Relaxed surfaces of ZnTiO3 (R-3)

Miller indices refer to the conventional cell with roughly a = 5.1 Å, c = 14.1 Å. A slab's termination, or an adsorbate's site, needn't be the most stable one. Unless it was free, the lattice is the bulk crystal's, which may come from another functional.

A (01-12) slab (18 O, 6 Ti and 6 Zn atoms), relaxed in r2SCAN+rVV10:
30
Lattice="5.0945 0 0 0 5.4934 0 0 0 24.5818" pbc="T T F"
O 4.39 3.161 7.486
O 3.487 0.482 7.607
Zn 2.716 4.053 7.903
Ti 4.908 1.516 8.025
O 1.067 5.421 8.44
O 1.617 2.482 8.585
Ti 2.452 0.992 9.309
Zn 0.07 3.988 9.361
O 4.221 1.728 9.732
O 3.289 4.57 9.85
O 1.817 0.874 11.075
O 0.864 3.697 11.197
Zn 0.008 1.664 11.528
Ti 2.554 4.443 11.535
O 3.542 3.031 12.247
O 4.099 0.1 12.334
Ti 5.088 4.182 13.047
Zn 2.539 1.467 13.054
O 1.683 4.928 13.385
O 0.73 2.257 13.507
O 4.353 4.055 14.732
O 3.421 1.403 14.85
Zn 2.477 4.636 15.221
Ti 0.096 2.139 15.272
O 0.931 0.649 15.997
O 1.48 3.203 16.142
Ti 2.734 1.615 16.556
Zn 4.926 4.571 16.679
O 4.155 2.649 16.974
O 3.252 5.463 17.096

A (01-12) slab (30 O, 10 Ti and 10 Zn atoms), relaxed in r2SCAN+rVV10 with the first 20 atoms held:
50
Lattice="5.0945 0 0 0 5.4934 0 0 0 32.0343" pbc="T T F"
O 4.11 0.091 12.338
Zn 2.547 1.502 13.121
Ti 0 4.163 13.067
O 1.685 4.935 13.362
O 0.7 2.24 13.506
O 4.394 4.022 14.802
O 3.41 1.327 14.946
Ti 0 2.099 15.241
Zn 2.547 4.76 15.187
O 0.984 0.677 15.97
O 1.563 3.223 16.064
Ti 2.547 1.801 16.793
Zn 0 4.633 16.848
O 4.232 2.573 17.089
O 3.248 5.371 17.232
O 1.847 1.66 18.529
O 0.862 4.458 18.672
Zn 0 2.398 18.913
Ti 2.547 5.23 18.967
O 3.532 3.808 19.697
O 4.397 3.163 7.493
O 3.493 0.484 7.613
Zn 2.723 4.055 7.911
Ti 4.914 1.517 8.031
O 1.074 5.422 8.447
O 1.623 2.485 8.591
Ti 2.457 0.996 9.316
Zn 0.078 3.993 9.375
O 4.227 1.728 9.74
O 3.294 4.568 9.859
O 1.829 0.876 11.08
O 0.862 3.692 11.217
Zn 0.013 1.649 11.53
Ti 2.555 4.456 11.544
O 3.534 3.034 12.282
O 4.108 0.866 19.753
Zn 2.534 2.25 20.505
Ti 5.087 4.938 20.491
O 1.685 0.208 20.817
O 0.719 3.024 20.955
O 4.348 4.825 22.175
O 3.414 2.172 22.294
Ti 0.09 2.904 22.718
Zn 2.469 5.401 22.659
O 0.924 1.415 23.443
O 1.474 3.971 23.587
Ti 2.728 2.382 24.003
Zn 4.918 5.338 24.123
O 4.149 3.416 24.421
O 3.245 0.737 24.541
